Relaxed point defects in SrO3 (Aea2)

Each is one defect in a periodic cell, named by the atoms that it adds and removes. Nearby atoms may have rearranged, and its site needn't be the most stable one. Unless it was free, the lattice is the bulk crystal's, which may come from another functional.

One O vacancy (O47Sr16), relaxed in r2SCAN:
63
Lattice="5.8624 6.5334 -5.9524 5.8624 -6.5334 -5.9524 -5.8624 -6.5334 -5.9524" pbc="T T T"
Sr 2.993 -6.495 -14.858
Sr 5.914 -3.398 -14.838
O 6.31 -5.927 -14.34
O 2.266 -8.821 -14.169
O 3.615 -4.149 -14.19
O 2.935 -6.556 -12.076
O 5.871 -3.272 -12.071
Sr 2.909 -9.807 -11.884
Sr 0 -6.533 -11.897
Sr 2.925 -3.26 -11.894
Sr 5.862 0 -11.901
O 0.688 -8.876 -11.157
O 3.642 -7.478 -11.208
O 2.24 -5.605 -11.232
O -0.688 -4.191 -11.157
O 5.161 -4.204 -11.217
O 0.707 -2.313 -11.189
O 6.579 -2.341 -11.214
O 3.642 -0.939 -11.183
O 9.502 -0.919 -11.196
O 2.89 -9.845 -9.076
O 0 -6.533 -9.095
O 2.983 -3.307 -9.079
O 5.862 0 -9.084
Sr -2.886 -6.547 -8.932
Sr 2.886 -6.519 -8.932
Sr 5.887 -3.266 -8.926
Sr -0.052 -3.135 -8.885
Sr 2.87 -0.039 -8.906
Sr 5.838 3.266 -8.926
O -0.447 -0.607 -8.388
O 2.232 -8.877 -8.222
O -0.647 -7.517 -8.242
O 0.647 -5.55 -8.242
O 6.594 -5.617 -8.238
O -2.232 -4.19 -8.222
O 3.684 -4.23 -8.209
O 2.247 -2.385 -8.238
O 5.147 -0.929 -8.229
O 6.578 0.929 -8.229
O 3.597 2.288 -8.216
O -2.909 -6.536 -6.095
O 2.909 -6.531 -6.095
O -0.008 -3.261 -6.118
O 5.865 -3.275 -6.078
O 2.928 0.023 -6.123
O 5.86 3.275 -6.078
Sr 0 0 -6.007
Sr 2.938 -3.273 -5.941
Sr 2.954 3.274 -5.931
O -0.716 -4.192 -5.261
O 0.702 -2.33 -5.264
O 3.623 -0.928 -5.28
O 2.22 0.945 -5.256
O -3.64 -5.614 -5.243
O 2.22 -5.594 -5.231
O 5.155 -4.221 -5.237
O 2.879 -3.227 -3.127
O 0 0 -3.141
O 2.973 3.312 -3.123
O 2.179 -2.304 -2.257
O -0.732 -0.917 -2.285
Sr 0 0 -0.01

One interstitial He atom (HeO36Sr12), relaxed in r2SCAN with the lattice free:
49
Lattice="0.0188 -3.2139 8.9174 5.9674 3.2966 8.96 -5.8992 3.2691 8.9252" pbc="T T T"
O -0.178 0.095 2.82
O 0.748 0.883 3.613
Sr 0.089 0.018 5.933
O 2.295 1.017 6.649
O -0.684 2.319 6.672
O 0.037 0.046 8.773
Sr 2.995 0.046 8.943
Sr -2.879 0.096 8.913
Sr 5.955 3.29 8.966
O -0.685 -0.89 9.613
O 0.753 0.953 9.649
O -2.132 2.419 9.638
O 3.689 2.396 9.645
He -4.33 2.128 10.66
O -2.955 0.121 11.775
O 3.029 0.084 11.757
O 0.07 3.299 11.78
Sr 0.01 0.008 11.914
Sr 2.981 3.304 11.944
Sr -2.767 3.406 11.934
O -2.268 -0.865 12.588
O 2.241 0.961 12.594
O -0.617 2.35 12.634
O 5.21 2.379 12.644
O 0.752 4.246 12.642
O -3.605 1.057 12.675
O 0.015 0.031 14.705
O -2.909 3.342 14.718
O 3.045 3.332 14.749
Sr -2.903 0.04 14.903
Sr 3.049 0.138 14.887
Sr 0.03 3.308 14.922
O 0.756 0.963 15.533
O -5.146 0.961 15.59
O -2.23 2.388 15.57
O 3.796 2.44 15.613
O 2.278 4.218 15.601
O -0.662 5.648 15.605
O -2.967 0.026 17.709
O 3.019 0.133 17.713
O -0.126 3.138 17.666
Sr 0.132 0.077 17.841
O 0.666 4.087 18.394
O -3.644 0.998 18.546
O 2.327 1.077 18.574
O -0.768 2.277 18.643
Sr 0.146 3.366 20.832
O -2.092 2.496 21.56
O 0.101 3.349 23.678

One interstitial H atom (HO48Sr16, charge +1), loosely relaxed in r2SCAN:
65
Lattice="5.8624 6.5334 -5.9524 5.8624 -6.5334 -5.9524 -5.8624 6.5334 -5.9524" pbc="T T T"
O 5.826 6.48 -15.006
O 5.171 5.547 -14.159
O 3.868 8.668 -14.052
O 2.991 6.498 -12.051
O 5.889 3.274 -12.026
Sr 5.869 0.039 -11.893
Sr 11.683 0.022 -11.887
Sr 2.925 3.199 -11.935
Sr 5.818 6.448 -11.799
O 0.75 4.278 -11.337
O 2.172 0.921 -11.151
O 8.125 0.927 -11.196
O 5.157 2.335 -11.184
O 3.618 5.513 -11.171
O 2.272 7.448 -11.207
O 0.75 10.778 -11.183
O -0.645 2.383 -11.141
O 6.625 4.173 -11.136
O 5.901 0.027 -9.099
O -2.581 3.132 -9.066
O 2.934 3.28 -9.078
O 0.02 6.549 -9.082
Sr 0.091 3.66 -9.039
Sr 5.841 -3.205 -8.943
Sr 8.725 -0.105 -8.934
Sr 2.887 -0.014 -8.918
Sr 5.824 3.222 -8.899
Sr 3.046 6.559 -8.919
Sr 0.024 9.72 -8.934
O 8.109 -2.408 -8.25
O 5.135 -0.879 -8.25
O -3.455 3.984 -8.317
O -2.195 8.782 -8.253
O 2.201 -2.316 -8.201
O 6.609 0.959 -8.223
O 0.273 1.143 -8.203
H -0.725 1.595 -8.186
O 3.574 2.286 -8.223
O 2.313 4.271 -8.199
O 5.261 5.562 -8.218
O -0.822 5.743 -8.196
O 0.809 7.431 -8.237
O 3.647 8.895 -8.225
O 5.888 -3.271 -6.143
O 2.935 -0.044 -6.117
O -0.006 3.267 -6.135
O 5.903 3.327 -6.117
O -2.965 6.536 -6.075
O 2.975 6.519 -6.104
Sr 5.855 0.064 -5.968
Sr 2.966 -3.284 -5.942
Sr 2.904 3.243 -5.933
Sr -2.896 3.267 -5.913
O 2.191 0.893 -5.283
O -0.668 2.3 -5.259
O 5.176 2.377 -5.281
O 0.688 4.226 -5.281
O 3.658 -0.952 -5.229
O -2.218 5.614 -5.225
O 3.641 5.553 -5.235
O 2.975 3.201 -3.162
O 0.032 0.024 -3.123
O -2.951 3.288 -3.125
Sr 2.803 -0.023 -2.969
O 0.652 1.014 -2.25

One interstitial H atom (HO48Sr16, charge -1), loosely relaxed in r2SCAN:
65
Lattice="5.8624 6.5334 -5.9524 5.8624 -6.5334 -5.9524 -5.8624 6.5334 -5.9524" pbc="T T T"
Sr 5.816 6.449 -17.727
O 5.434 5.917 -15.29
Sr 5.839 3.43 -14.949
O 3.664 8.81 -14.197
O 4.99 5.467 -13.933
O 5.883 3.28 -12.025
O 2.925 6.588 -12.03
Sr 5.86 0.063 -11.883
Sr 2.968 3.332 -11.912
Sr 0.027 6.584 -11.891
O 0.785 10.63 -11.344
O 2.206 0.982 -11.193
O 8.058 1.003 -11.206
O 0.707 4.216 -11.214
O 6.594 4.233 -11.176
O 3.642 5.655 -11.166
O 2.22 7.532 -11.159
O 5.156 2.364 -11.145
O 5.878 0 -9.078
O 2.993 3.321 -9.12
O 0.006 6.575 -9.079
Sr 8.846 -0.088 -8.983
Sr 5.827 -3.263 -8.869
Sr 2.946 0.099 -8.889
Sr 0.016 3.274 -8.923
Sr 5.943 3.308 -8.899
Sr -2.905 6.564 -8.861
Sr 2.913 6.573 -8.9
H 0.37 0.575 -8.596
O 2.237 4.24 -8.273
O 2.251 -2.267 -8.222
O 8.007 -2.343 -8.205
O 5.152 -0.91 -8.19
O 6.61 0.942 -8.238
O 3.736 2.416 -8.247
O -3.545 4.21 -8.211
O -0.67 5.623 -8.192
O 5.151 5.62 -8.183
O 0.67 7.566 -8.242
O -2.21 8.908 -8.242
O 3.614 8.881 -8.199
O 0.923 1.192 -8.013
O 5.863 3.177 -6.201
O 2.717 6.552 -6.204
O 5.845 -3.263 -6.11
O -2.945 6.567 -6.095
Sr 0.043 0.036 -5.981
O 2.954 -0.01 -6.037
Sr 2.778 3.206 -6.019
Sr -2.826 3.261 -5.956
O -0.04 3.329 -6.05
Sr 2.946 -3.232 -5.941
O 3.465 5.57 -5.438
O 5.054 2.363 -5.295
O 5.155 -4.213 -5.24
O 3.699 -0.938 -5.19
O -0.658 2.319 -5.189
O 0.649 4.277 -5.182
O -2.232 5.632 -5.227
O 2.255 0.912 -5.147
O 2.99 -3.277 -3.141
O 0.029 0.028 -3.068
O -2.9 3.322 -3.122
O 2.888 3.291 -3.133
O 0.721 0.952 -2.169
